Relaxed structures from a DFT study of As on B's site in free-standing monolayer h-BN

They can include metastable forms and reference structures, such as a clean host or a free molecule. Learned potentials proposed many of the starting structures, and made any amorphous part.

A slab (AsB80N81, charge +2), relaxed in r2SCAN+rVV10:
162
Lattice="22.4948 0 0 -11.2474 19.4811 0 0 0 16" pbc="T T F"
B -2.499 8.658 7.147
B 0 8.658 7.144
B 2.5 8.658 7.146
N -4.999 10.101 7.137
N -2.499 10.101 7.119
N 0 10.101 7.113
N 2.5 10.101 7.119
N 5 10.101 7.137
B -3.749 10.823 7.123
B -1.249 10.823 7.108
B 1.25 10.823 7.108
B 3.75 10.823 7.123
N -3.749 12.266 7.12
N -1.249 12.266 7.098
N 1.25 12.266 7.099
N 3.75 12.266 7.121
B -4.999 12.987 7.148
B -2.499 12.987 7.109
B 0 12.987 7.096
B 2.5 12.987 7.109
B 4.999 12.987 7.149
N -2.499 14.431 7.115
N 0 14.431 7.1
N 2.5 14.431 7.117
B -3.749 15.152 7.147
B -1.249 15.152 7.11
B 1.25 15.152 7.111
B 3.75 15.152 7.149
N -1.249 16.595 7.122
N 1.25 16.595 7.123
B -2.499 17.317 7.15
B 0 17.317 7.126
N 0 18.76 7.141
B 7.502 0.001 7.218
B 9.999 0.001 7.157
B 12.497 0.001 7.157
B 14.994 0.001 7.22
N 7.498 1.444 7.232
N 9.998 1.444 7.168
N 12.498 1.444 7.169
N 14.997 1.444 7.234
B 8.748 2.165 7.196
B 11.248 2.165 7.166
B 13.747 2.165 7.197
N 8.748 3.608 7.194
N 11.248 3.608 7.17
N 13.747 3.608 7.195
B 7.499 4.329 7.218
B 9.998 4.329 7.175
B 12.498 4.329 7.176
B 14.996 4.329 7.219
N 5 5.771 7.23
N 7.499 5.772 7.193
N 9.998 5.772 7.17
N 12.498 5.772 7.171
N 14.997 5.772 7.194
N 17.496 5.771 7.231
B -3.751 6.496 7.216
B -1.251 6.496 7.23
B 1.251 6.496 7.229
B 3.752 6.496 7.215
B 6.249 6.493 7.193
B 8.749 6.494 7.174
B 11.248 6.494 7.167
B 13.747 6.494 7.175
B 16.246 6.493 7.194
N -3.75 7.937 7.165
N -1.25 7.937 7.164
N 1.25 7.937 7.164
N 3.75 7.937 7.164
N 6.249 7.936 7.165
N 8.749 7.937 7.167
N 11.248 7.937 7.17
N 13.747 7.937 7.168
N 16.246 7.936 7.166
B -4.999 8.658 7.154
B 5 8.658 7.153
B 7.499 8.658 7.163
B 9.998 8.658 7.174
B 12.497 8.658 7.174
B 14.997 8.658 7.164
N 7.499 10.101 7.166
N 9.998 10.101 7.193
N 12.497 10.101 7.193
N 14.996 10.101 7.165
B -6.248 10.822 7.154
B 6.249 10.822 7.154
B 8.749 10.823 7.194
B 11.248 10.822 7.217
B 13.747 10.823 7.194
N -6.248 12.265 7.166
N 6.249 12.265 7.167
N 8.749 12.266 7.232
N 13.746 12.266 7.231
B -7.497 12.985 7.217
B 7.498 12.984 7.218
N -4.999 14.43 7.167
N 4.999 14.43 7.168
B -6.247 15.15 7.232
B 6.248 15.15 7.234
N -3.749 16.595 7.168
N 3.749 16.595 7.169
B -4.996 17.317 7.233
B 2.499 17.317 7.151
B 4.997 17.317 7.235
N -2.498 18.76 7.168
N 2.499 18.76 7.17
B 6.25 2.166 7.299
B 16.246 2.166 7.301
N 6.25 3.608 7.274
N 16.246 3.608 7.276
B 5.001 4.33 7.297
B 17.495 4.329 7.299
N -2.502 5.776 7.259
N 0 5.775 7.277
N 2.502 5.776 7.258
N 11.248 12.265 7.275
B 9.999 12.986 7.299
B 12.497 12.986 7.299
N -7.496 14.426 7.261
N 7.497 14.426 7.263
N -6.246 16.594 7.28
N 6.247 16.594 7.282
N -4.994 18.76 7.262
N 4.995 18.76 7.264
B 5.012 0.001 7.372
B 17.484 0.001 7.374
N 5.001 1.445 7.399
N 17.494 1.445 7.402
N 3.752 3.609 7.398
N 18.744 3.609 7.4
B -2.506 4.339 7.371
B 0 4.34 7.409
B 2.507 4.339 7.37
N 9.998 14.428 7.401
N 12.497 14.428 7.4
B -8.742 15.141 7.372
B 8.743 15.141 7.374
B -7.489 17.311 7.412
B 7.489 17.311 7.414
B 3.756 2.168 7.509
B 18.74 2.168 7.512
N -1.257 3.625 7.473
N 1.258 3.625 7.472
B 11.248 15.145 7.511
N -8.736 16.579 7.475
N 8.737 16.579 7.476
N -7.478 18.758 7.474
N 7.479 18.758 7.476
N 2.511 1.449 7.733
N 19.985 1.449 7.734
B -1.268 2.212 7.738
B 1.269 2.212 7.737
N 11.248 16.582 7.735
B -9.966 17.276 7.739
B 9.967 17.276 7.74
B -8.697 19.474 7.738
B 8.698 19.474 7.74
N 0.001 1.582 7.99
N -9.877 18.69 7.991
N 9.878 18.69 7.992
As 0.001 0.001 8.904

A slab (AsB80N81, charge +2, net moment 2 μB), relaxed in r2SCAN+rVV10:
162
Lattice="22.4948 0 0 -11.2474 19.4811 0 0 0 16" pbc="T T F"
N -2.5 10.101 7.135
N 0 10.101 7.129
N 2.5 10.101 7.135
B -3.749 10.822 7.139
B -1.25 10.822 7.121
B 1.25 10.822 7.121
B 3.75 10.822 7.139
N -3.749 12.266 7.135
N -1.25 12.266 7.107
N 1.25 12.266 7.107
N 3.75 12.266 7.135
B -2.5 12.987 7.121
B 0 12.987 7.104
B 2.5 12.987 7.121
N -2.5 14.431 7.129
N 0 14.431 7.107
N 2.5 14.431 7.129
B -1.25 15.152 7.121
B 1.25 15.152 7.121
N -1.25 16.595 7.135
N 1.25 16.595 7.135
B 0 17.317 7.139
B 7.503 0.001 7.248
B 9.999 0.001 7.175
B 12.496 0.001 7.175
B 14.992 0.001 7.248
N 9.998 1.443 7.187
N 12.497 1.443 7.187
B 8.749 2.165 7.219
B 11.247 2.165 7.184
B 13.746 2.165 7.219
N 8.748 3.608 7.216
N 11.247 3.608 7.187
N 13.747 3.608 7.217
B 7.5 4.33 7.243
B 9.998 4.329 7.194
B 12.497 4.329 7.194
B 14.995 4.33 7.244
N 7.499 5.772 7.217
N 9.998 5.772 7.189
N 12.497 5.772 7.189
N 14.996 5.772 7.217
B -3.752 6.497 7.248
B 3.753 6.497 7.248
B 6.25 6.494 7.219
B 8.749 6.494 7.194
B 11.247 6.493 7.186
B 13.746 6.494 7.195
B 16.245 6.494 7.219
N -3.75 7.937 7.19
N -1.25 7.937 7.194
N 1.25 7.937 7.194
N 3.75 7.937 7.19
N 6.249 7.936 7.187
N 8.748 7.936 7.188
N 11.247 7.936 7.189
N 13.747 7.936 7.188
N 16.246 7.936 7.187
B -5 8.658 7.175
B -2.5 8.659 7.17
B 0 8.658 7.17
B 2.5 8.659 7.17
B 5 8.658 7.175
B 7.499 8.658 7.184
B 9.998 8.658 7.195
B 12.497 8.658 7.195
B 14.996 8.658 7.185
N -4.999 10.101 7.156
N 4.999 10.101 7.156
N 7.499 10.101 7.187
N 9.998 10.101 7.217
N 12.497 10.101 7.217
N 14.996 10.101 7.188
B -6.249 10.821 7.175
B 6.249 10.821 7.175
B 8.748 10.822 7.219
B 11.247 10.821 7.244
B 13.746 10.822 7.22
N -6.248 12.264 7.191
N 6.248 12.264 7.191
B -7.497 12.982 7.249
B -4.999 12.986 7.17
B 4.999 12.986 7.17
B 7.497 12.982 7.249
N -4.999 14.43 7.194
N 4.999 14.43 7.194
B -3.749 15.152 7.169
B 3.749 15.152 7.169
N -3.749 16.595 7.194
N 3.749 16.595 7.194
B -2.499 17.317 7.17
B 2.499 17.317 7.17
N -2.498 18.76 7.19
N 0 18.76 7.156
N 2.498 18.76 7.19
N 7.499 1.444 7.262
N 14.996 1.444 7.262
B 6.252 2.167 7.333
B 16.243 2.167 7.334
N 6.25 3.608 7.307
N 16.245 3.608 7.307
B 5.003 4.331 7.333
B 17.492 4.331 7.334
N -2.503 5.777 7.301
N 0 5.776 7.325
N 2.503 5.777 7.301
N 5 5.772 7.262
N 17.495 5.772 7.262
B -1.252 6.497 7.27
B 1.252 6.497 7.27
N 8.749 12.265 7.263
N 11.247 12.264 7.308
N 13.746 12.265 7.263
B 9.998 12.983 7.334
B 12.497 12.983 7.334
N -7.496 14.425 7.301
N 7.496 14.425 7.301
B -6.246 15.148 7.271
B 6.246 15.148 7.27
N -6.245 16.593 7.325
N 6.245 16.593 7.325
B -4.994 17.316 7.27
B 4.995 17.316 7.27
N -4.993 18.76 7.3
N 4.993 18.76 7.301
B 5.016 0.001 7.418
B 17.479 0.001 7.418
N 5.002 1.445 7.441
N 17.493 1.445 7.442
N 3.752 3.609 7.441
N 18.743 3.609 7.442
B -2.509 4.343 7.418
B 2.509 4.344 7.418
N 9.998 14.426 7.442
N 12.497 14.426 7.442
B -8.74 15.136 7.418
B 8.741 15.136 7.418
N -1.259 3.629 7.53
N 1.259 3.629 7.53
B 0 4.344 7.465
N -8.734 16.575 7.531
N 8.734 16.575 7.53
B -7.485 17.309 7.466
B 7.485 17.309 7.465
N -7.475 18.757 7.53
N 7.475 18.757 7.53
B 3.76 2.171 7.552
B 18.735 2.171 7.552
B 11.247 15.139 7.553
N 2.511 1.45 7.777
N 19.984 1.45 7.778
B -1.276 2.22 7.786
B 1.277 2.22 7.786
N 11.247 16.581 7.778
B -9.963 17.266 7.787
B 9.963 17.265 7.787
B -8.686 19.476 7.786
B 8.687 19.476 7.786
N 0 1.587 8.028
N -9.873 18.687 8.029
N 9.873 18.687 8.028
As 0 0 8.896

A slab (AsB80N81, charge +1, net moment 1 μB), relaxed in r2SCAN+rVV10:
162
Lattice="22.4948 0 0 -11.2474 19.4811 0 0 0 16" pbc="T T F"
B 0 8.658 7.147
N -4.999 10.101 7.143
N -2.5 10.1 7.115
N 0 10.1 7.104
N 2.5 10.1 7.113
N 5 10.101 7.141
B -3.75 10.822 7.121
B -1.25 10.822 7.097
B 1.25 10.822 7.096
B 3.75 10.822 7.12
N -3.75 12.266 7.115
N -1.25 12.265 7.082
N 1.25 12.265 7.081
N 3.75 12.266 7.114
B -2.5 12.987 7.098
B 0 12.987 7.078
B 2.5 12.987 7.097
N -2.5 14.431 7.105
N 0 14.431 7.082
N 2.501 14.431 7.105
B -3.749 15.152 7.149
B -1.25 15.152 7.098
B 1.25 15.152 7.098
B 3.749 15.152 7.149
N -1.25 16.596 7.115
N 1.25 16.596 7.115
B 0 17.317 7.121
N 0 18.76 7.143
B 7.502 0.001 7.237
B 9.999 0.001 7.165
B 12.497 0.001 7.165
B 14.993 0.001 7.239
N 9.998 1.444 7.182
N 12.498 1.444 7.183
B 8.749 2.165 7.215
B 11.248 2.165 7.182
B 13.747 2.165 7.217
N 8.748 3.608 7.216
N 11.248 3.608 7.188
N 13.747 3.608 7.218
B 7.5 4.33 7.242
B 9.998 4.329 7.196
B 12.497 4.329 7.197
B 14.995 4.33 7.245
N 7.499 5.772 7.215
N 9.998 5.772 7.192
N 12.497 5.772 7.193
N 14.996 5.772 7.218
B -3.752 6.496 7.238
B 3.752 6.496 7.236
B 6.25 6.493 7.214
B 8.749 6.494 7.195
B 11.248 6.494 7.19
B 13.746 6.494 7.197
B 16.245 6.493 7.217
N -3.75 7.937 7.177
N -1.25 7.936 7.174
N 1.25 7.936 7.173
N 3.75 7.937 7.175
N 6.249 7.936 7.18
N 8.748 7.936 7.187
N 11.248 7.936 7.193
N 13.747 7.936 7.189
N 16.246 7.936 7.183
B -5 8.658 7.165
B -2.5 8.658 7.152
B 2.5 8.658 7.15
B 5 8.658 7.163
B 7.499 8.658 7.18
B 9.998 8.658 7.196
B 12.497 8.658 7.197
B 14.996 8.658 7.183
N 7.499 10.101 7.181
N 9.998 10.101 7.217
N 12.497 10.101 7.218
N 14.996 10.101 7.183
B -6.249 10.822 7.166
B 6.249 10.822 7.164
B 8.749 10.822 7.216
B 11.248 10.821 7.245
B 13.746 10.822 7.217
N -6.249 12.265 7.178
N 6.249 12.265 7.177
B -7.497 12.983 7.239
B -4.999 12.986 7.153
B 4.999 12.987 7.152
B 7.498 12.983 7.238
N -5 14.43 7.175
N 5 14.43 7.175
N -3.749 16.596 7.175
N 3.75 16.596 7.176
B -2.499 17.317 7.152
B 2.499 17.317 7.153
N -2.499 18.76 7.177
N 2.499 18.76 7.178
N 7.498 1.444 7.255
N 14.997 1.444 7.258
B 6.251 2.166 7.328
B 16.244 2.166 7.331
N 6.25 3.608 7.304
N 16.245 3.608 7.307
B 5.002 4.33 7.328
B 17.493 4.33 7.331
N -2.502 5.776 7.287
N 0 5.774 7.305
N 2.502 5.776 7.285
N 5 5.771 7.254
N 17.496 5.771 7.257
B -1.251 6.496 7.252
B 1.251 6.496 7.251
N 8.749 12.266 7.257
N 11.248 12.265 7.307
N 13.746 12.266 7.258
B 9.998 12.984 7.331
B 12.497 12.984 7.331
N -7.496 14.426 7.288
N 7.497 14.426 7.288
B -6.247 15.149 7.253
B 6.247 15.149 7.254
N -6.246 16.594 7.306
N 6.247 16.594 7.307
B -4.996 17.316 7.253
B 4.996 17.316 7.254
N -4.994 18.76 7.286
N 4.994 18.76 7.288
B 5.014 0.001 7.405
B 17.482 0.001 7.407
N 5.002 1.445 7.434
N 17.494 1.445 7.437
N 3.752 3.609 7.434
N 18.743 3.609 7.436
B -2.508 4.341 7.406
B 0 4.341 7.446
B 2.508 4.341 7.404
N 9.998 14.427 7.437
N 12.497 14.427 7.437
B -8.742 15.138 7.407
B 8.742 15.138 7.407
B -7.487 17.31 7.446
B 7.488 17.31 7.447
B 3.757 2.169 7.547
B 18.738 2.169 7.549
N -1.258 3.627 7.512
N 1.259 3.626 7.512
B 11.248 15.142 7.549
N -8.736 16.578 7.513
N 8.736 16.578 7.513
N -7.477 18.757 7.512
N 7.478 18.758 7.513
N 2.511 1.45 7.772
N 19.984 1.45 7.774
B -1.271 2.215 7.777
B 1.271 2.215 7.776
N 11.248 16.582 7.774
B -9.965 17.273 7.776
B 9.965 17.273 7.777
B -8.694 19.474 7.776
B 8.694 19.474 7.777
N 0 1.584 8.026
N -9.876 18.689 8.025
N 9.876 18.689 8.025
As 0 0 8.922

A slab (AsB80N81), relaxed in r2SCAN+rVV10:
162
Lattice="22.4948 0 0 -11.2474 19.4811 0 0 0 16" pbc="T T F"
B 9.998 0.001 7.129
B 12.497 0.001 7.125
N 9.997 1.444 7.143
N 12.498 1.444 7.137
B 11.248 2.165 7.141
N 11.248 3.608 7.148
N 12.498 5.772 7.149
B 13.747 6.493 7.15
N -3.749 7.937 7.146
N 13.747 7.936 7.142
N 16.247 7.936 7.139
B -4.999 8.658 7.131
B -2.499 8.658 7.136
B 0 8.658 7.147
B 14.997 8.658 7.136
N -4.999 10.101 7.113
N -2.499 10.101 7.109
N 0 10.101 7.117
N 2.5 10.101 7.128
N 4.999 10.101 7.142
N 14.996 10.101 7.135
B -6.249 10.822 7.124
B -3.749 10.823 7.105
B -1.25 10.823 7.105
B 1.25 10.823 7.114
B 3.75 10.823 7.129
N -6.249 12.265 7.13
N -3.75 12.266 7.098
N -1.25 12.266 7.092
N 1.25 12.266 7.1
N 3.75 12.266 7.118
B -4.999 12.988 7.116
B -2.5 12.988 7.092
B 0 12.988 7.092
B 2.5 12.987 7.106
B 4.999 12.987 7.136
N -5 14.431 7.128
N -2.5 14.431 7.092
N 0 14.431 7.088
N 2.5 14.431 7.103
N 5 14.431 7.142
B -3.75 15.153 7.114
B -1.25 15.152 7.09
B 1.25 15.152 7.095
B 3.75 15.152 7.124
N -3.75 16.596 7.13
N -1.25 16.596 7.097
N 1.25 16.596 7.099
N 3.75 16.596 7.135
B -2.5 17.317 7.119
B 0 17.317 7.1
B 2.5 17.317 7.12
N -2.499 18.76 7.137
N 0 18.76 7.111
N 2.499 18.76 7.133
B 7.499 0.001 7.189
B 14.996 0.001 7.179
N 7.497 1.444 7.212
N 14.998 1.444 7.195
B 8.747 2.165 7.177
B 13.748 2.165 7.163
N 8.748 3.608 7.183
N 13.748 3.608 7.165
N 16.246 3.608 7.244
B 7.498 4.329 7.215
B 9.998 4.329 7.162
B 12.498 4.329 7.151
B 14.997 4.329 7.188
N -2.501 5.774 7.241
N 4.999 5.771 7.238
N 7.499 5.772 7.195
N 9.998 5.772 7.161
N 14.997 5.772 7.165
N 17.497 5.771 7.204
B -3.75 6.494 7.195
B -1.25 6.494 7.22
B 1.251 6.494 7.231
B 3.751 6.495 7.224
B 6.249 6.493 7.2
B 8.748 6.493 7.171
B 11.248 6.493 7.153
B 16.247 6.493 7.167
N -1.25 7.936 7.159
N 1.25 7.936 7.17
N 3.75 7.937 7.175
N 6.249 7.936 7.172
N 8.748 7.936 7.164
N 11.248 7.937 7.154
B 2.5 8.658 7.156
B 5 8.658 7.162
B 7.499 8.658 7.164
B 9.998 8.658 7.163
B 12.497 8.658 7.152
N 7.499 10.101 7.16
N 9.998 10.101 7.177
N 12.497 10.101 7.167
B 6.249 10.822 7.15
B 8.749 10.823 7.179
B 11.248 10.823 7.193
B 13.746 10.823 7.162
N 6.249 12.265 7.153
N 8.749 12.266 7.207
N 11.248 12.265 7.244
N 13.746 12.266 7.193
B -7.498 12.986 7.176
B 7.498 12.985 7.192
N -7.498 14.428 7.212
N 7.498 14.427 7.223
B -6.249 15.152 7.185
B 6.249 15.151 7.195
N -6.248 16.595 7.227
N 6.248 16.595 7.23
B -4.999 17.317 7.19
B 4.999 17.317 7.19
N -4.997 18.761 7.224
N 4.997 18.76 7.217
B 5.007 0.001 7.339
B 17.488 0.001 7.327
B 6.248 2.165 7.286
B 16.248 2.165 7.264
N 6.249 3.608 7.273
B -2.504 4.335 7.348
B 4.999 4.328 7.301
B 17.496 4.328 7.271
N 0 5.774 7.267
N 2.502 5.775 7.262
B 9.999 12.987 7.267
B 12.496 12.988 7.261
B -8.745 15.145 7.322
B 8.745 15.144 7.327
N 5 1.444 7.383
N 17.496 1.444 7.363
N -1.257 3.621 7.448
N 3.751 3.608 7.399
N 18.744 3.607 7.374
B 0 4.335 7.393
B 2.505 4.336 7.368
N 9.999 14.428 7.361
N 12.496 14.429 7.357
N -8.74 16.582 7.416
N 8.74 16.582 7.416
B -7.494 17.314 7.357
B 7.493 17.313 7.356
N -7.483 18.759 7.427
N 7.483 18.759 7.419
B 3.751 2.165 7.503
B 18.744 2.165 7.483
N 1.257 3.622 7.457
B 11.248 15.149 7.471
N 2.51 1.448 7.725
N 19.984 1.448 7.711
B -1.263 2.204 7.718
B 1.262 2.204 7.726
N 11.247 16.582 7.697
B -9.969 17.285 7.696
B 9.969 17.285 7.695
B -8.707 19.471 7.71
B 8.707 19.471 7.701
N -0.001 1.578 7.987
N -9.88 18.689 7.968
N 9.879 18.689 7.964
As 11.245 19.471 8.912

A slab (AsB80N81), relaxed in HSE06:
162
Lattice="22.4557 0 0 -11.2278 19.4472 0 0 0 16" pbc="T T F"
N -1.248 12.244 7.047
N 1.248 12.244 7.047
B 0 12.965 7.044
N 0 14.406 7.049
B 9.98 0 7.134
B 12.475 0 7.138
N -3.743 7.922 7.144
N -1.248 7.921 7.133
N 1.248 7.921 7.131
N 3.743 7.922 7.138
N 6.238 7.922 7.149
B -4.991 8.643 7.136
B -2.495 8.642 7.116
B 0 8.641 7.107
B 2.495 8.642 7.112
B 4.991 8.643 7.129
N -4.991 10.083 7.114
N -2.495 10.083 7.08
N 0 10.082 7.067
N 2.496 10.083 7.077
N 4.991 10.083 7.108
B -6.238 10.804 7.138
B -3.743 10.803 7.089
B -1.248 10.803 7.062
B 1.248 10.803 7.06
B 3.743 10.803 7.086
B 6.238 10.804 7.133
N -6.238 12.244 7.148
N -3.744 12.244 7.082
N 3.744 12.245 7.081
N 6.239 12.244 7.146
B -4.991 12.965 7.12
B -2.496 12.965 7.063
B 2.496 12.965 7.064
B 4.991 12.965 7.119
N -4.992 14.406 7.138
N -2.496 14.406 7.07
N 2.496 14.406 7.072
N 4.992 14.406 7.141
B -3.744 15.126 7.112
B -1.248 15.126 7.063
B 1.248 15.126 7.065
B 3.744 15.126 7.116
N -3.744 16.567 7.136
N -1.248 16.567 7.081
N 1.248 16.567 7.084
N 3.744 16.567 7.142
B -2.496 17.287 7.117
B 0 17.287 7.09
B 2.496 17.287 7.122
N -2.495 18.728 7.142
N 0 18.727 7.113
N 2.495 18.728 7.149
B 7.486 0.001 7.202
B 14.969 0.001 7.211
N 7.484 1.441 7.223
N 9.98 1.441 7.153
N 12.476 1.441 7.158
N 14.972 1.441 7.233
B 8.732 2.161 7.186
B 11.228 2.161 7.157
B 13.724 2.161 7.194
N 8.732 3.601 7.189
N 11.228 3.601 7.166
N 13.723 3.601 7.197
B 7.485 4.321 7.214
B 9.98 4.321 7.172
B 12.476 4.321 7.176
B 14.971 4.321 7.224
N -2.497 5.763 7.249
N 2.497 5.763 7.244
N 4.99 5.76 7.22
N 7.485 5.762 7.188
N 9.98 5.762 7.169
N 12.475 5.762 7.173
N 14.971 5.762 7.197
N 17.466 5.76 7.229
B -3.744 6.483 7.205
B -1.248 6.482 7.21
B 1.248 6.482 7.208
B 3.744 6.483 7.198
B 6.237 6.481 7.183
B 8.733 6.482 7.171
B 11.228 6.482 7.169
B 13.723 6.482 7.177
B 16.218 6.481 7.192
N 8.733 7.923 7.163
N 11.228 7.923 7.172
N 13.723 7.923 7.169
N 16.218 7.922 7.157
B 7.485 8.643 7.153
B 9.98 8.643 7.174
B 12.475 8.643 7.177
B 14.97 8.643 7.16
N 7.486 10.084 7.153
N 9.981 10.084 7.195
N 12.475 10.084 7.197
N 14.97 10.084 7.159
B 8.733 10.805 7.19
B 11.228 10.804 7.223
B 13.722 10.805 7.194
N 8.734 12.245 7.23
N 13.722 12.245 7.232
B -7.485 12.963 7.209
B 7.485 12.963 7.208
B -6.238 15.125 7.215
B 6.238 15.125 7.219
B -4.99 17.287 7.212
B 4.99 17.287 7.22
N -4.988 18.728 7.247
B 6.236 2.161 7.297
B 16.219 2.161 7.307
N 6.238 3.601 7.274
N 16.218 3.601 7.284
B 4.99 4.32 7.296
B 17.466 4.32 7.305
N 0 5.762 7.259
N 11.228 12.244 7.284
B 9.981 12.965 7.306
B 12.474 12.965 7.307
N -7.485 14.403 7.254
N 7.485 14.403 7.255
N -6.237 16.566 7.263
N 6.237 16.566 7.269
N 4.988 18.728 7.257
B 4.998 0.001 7.368
B 17.457 0.001 7.377
N 4.991 1.442 7.402
N 17.464 1.442 7.412
N 3.744 3.601 7.401
N 18.711 3.601 7.408
B -2.5 4.328 7.371
B 0 4.328 7.401
B 2.5 4.328 7.366
N 9.981 14.403 7.411
N 12.475 14.403 7.411
B -8.729 15.118 7.375
B 8.729 15.118 7.376
B -7.48 17.283 7.404
B 7.48 17.283 7.409
B 3.744 2.162 7.518
B 18.711 2.162 7.525
N -1.255 3.616 7.47
N 1.255 3.616 7.468
B 11.228 15.123 7.527
N -8.724 16.552 7.474
N 8.724 16.552 7.476
N -7.469 18.726 7.47
N 7.469 18.726 7.477
N 2.506 1.447 7.748
B 1.26 2.202 7.749
B -8.691 19.437 7.75
N 19.95 1.447 7.753
B -1.26 2.202 7.751
N 11.228 16.554 7.754
B -9.951 17.255 7.753
B 9.951 17.255 7.754
B 8.691 19.438 7.754
N 0.001 1.579 8.022
N -9.86 18.658 8.022
N 9.861 18.658 8.024
As 0.001 0.001 8.956

A slab (AsB80N81, charge +1, net moment 1 μB), relaxed in HSE06:
162
Lattice="22.4557 0 0 -11.2278 19.4472 0 0 0 16" pbc="T T F"
B 9.983 0.002 7.237
B 12.473 0.002 7.238
N 9.981 1.442 7.247
N 12.475 1.442 7.249
B 11.228 2.163 7.244
N 11.228 3.602 7.246
N 9.981 5.762 7.247
N 12.475 5.762 7.248
B 11.228 6.482 7.245
N 6.239 7.922 7.245
N 8.734 7.922 7.245
N 11.228 7.922 7.248
N 13.722 7.922 7.247
N 16.217 7.922 7.247
B -2.497 8.645 7.234
B 0 8.646 7.235
B 2.498 8.645 7.233
B 4.994 8.644 7.234
B 7.487 8.642 7.243
B 14.969 8.642 7.244
B 17.462 8.644 7.236
N -4.991 10.083 7.217
N -2.496 10.083 7.198
N 0 10.083 7.193
N 2.496 10.083 7.198
N 4.991 10.083 7.217
N 7.486 10.083 7.247
N 14.97 10.083 7.248
B -3.743 10.803 7.202
B -1.248 10.804 7.184
B 1.248 10.804 7.184
B 3.744 10.803 7.202
B 6.238 10.8 7.237
B 16.218 10.801 7.237
N -3.743 12.244 7.199
N -1.248 12.244 7.171
N 1.248 12.244 7.171
N 3.743 12.244 7.2
B -4.989 12.961 7.236
B -2.495 12.964 7.186
B 0 12.965 7.169
B 2.495 12.964 7.186
B 4.989 12.961 7.237
N -2.496 14.405 7.195
N 0 14.406 7.172
N 2.496 14.405 7.196
B -3.74 15.124 7.239
B -1.247 15.126 7.186
B 1.247 15.126 7.187
B 3.74 15.124 7.24
N -1.247 16.567 7.2
N 1.248 16.567 7.201
B -2.492 17.287 7.236
B 0 17.287 7.204
B 2.492 17.287 7.238
N 0 18.728 7.219
B 7.496 0.003 7.313
B 14.96 0.003 7.316
N 7.487 1.442 7.323
N 14.969 1.442 7.326
B 8.737 2.164 7.278
B 13.719 2.164 7.281
N 8.734 3.602 7.274
N 13.722 3.602 7.277
B 7.491 4.324 7.3
B 9.982 4.323 7.252
B 12.474 4.323 7.254
B 14.965 4.325 7.303
N 4.993 5.762 7.321
N 7.487 5.762 7.273
N 14.969 5.762 7.276
N 17.463 5.762 7.324
B -1.251 6.491 7.341
B 1.251 6.491 7.34
B 3.75 6.49 7.309
B 6.242 6.484 7.276
B 8.735 6.483 7.252
B 13.721 6.483 7.254
B 16.214 6.484 7.279
B 18.706 6.49 7.312
N -3.745 7.924 7.253
N -1.248 7.923 7.261
N 1.248 7.923 7.26
N 3.745 7.924 7.251
B 9.981 8.641 7.253
B 12.475 8.641 7.254
N 9.981 10.082 7.276
N 12.475 10.082 7.276
B 8.734 10.799 7.28
B 11.228 10.798 7.303
B 13.722 10.799 7.28
N -6.237 12.242 7.255
N 6.238 12.242 7.255
N 8.734 12.242 7.326
N 13.722 12.242 7.326
B 7.483 12.954 7.315
B 14.973 12.954 7.314
N -4.99 14.404 7.264
N 4.99 14.404 7.266
B -6.232 15.118 7.344
B 6.232 15.118 7.346
N -3.742 16.566 7.264
N 3.742 16.566 7.266
B -4.981 17.285 7.344
B 4.981 17.285 7.346
N -2.493 18.728 7.254
N 2.493 18.728 7.257
B 6.248 2.166 7.393
B 16.208 2.166 7.397
N 6.241 3.603 7.364
N 16.215 3.603 7.368
B 5 4.327 7.392
B 17.456 4.327 7.396
N -2.5 5.769 7.369
N 0 5.768 7.399
N 2.5 5.769 7.367
N 11.228 12.241 7.368
B 9.98 12.953 7.397
B 12.476 12.954 7.397
N -7.481 14.397 7.372
N 7.482 14.397 7.374
N -6.233 16.563 7.403
N 6.233 16.563 7.405
N -4.981 18.728 7.371
N 4.981 18.728 7.374
B 5.019 0.004 7.489
B 17.437 0.004 7.492
N 4.996 1.444 7.505
N 17.46 1.444 7.509
N 3.748 3.605 7.503
N 18.708 3.605 7.507
B 0 4.346 7.544
B 2.513 4.344 7.486
B 19.943 4.344 7.488
N 9.98 14.398 7.509
N 12.476 14.398 7.509
B 8.722 15.099 7.492
B 13.734 15.099 7.491
B -7.464 17.274 7.548
B 7.464 17.274 7.549
B 3.763 2.173 7.613
B 18.693 2.173 7.616
N -1.26 3.629 7.61
N 1.26 3.629 7.609
B 11.228 15.102 7.618
N -8.714 16.541 7.613
N 8.715 16.541 7.614
N -7.454 18.724 7.612
N 7.455 18.724 7.614
N 2.51 1.449 7.84
N 19.947 1.449 7.841
N 11.228 16.55 7.843
B 2.578 0.002 7.855
B 19.879 0.002 7.855
B -1.29 2.231 7.854
B 1.291 2.231 7.853
B -9.941 17.214 7.857
B 9.941 17.214 7.856
N 0 1.601 8.089
N -9.841 18.647 8.093
N 9.842 18.647 8.09
As 0 0.001 8.831
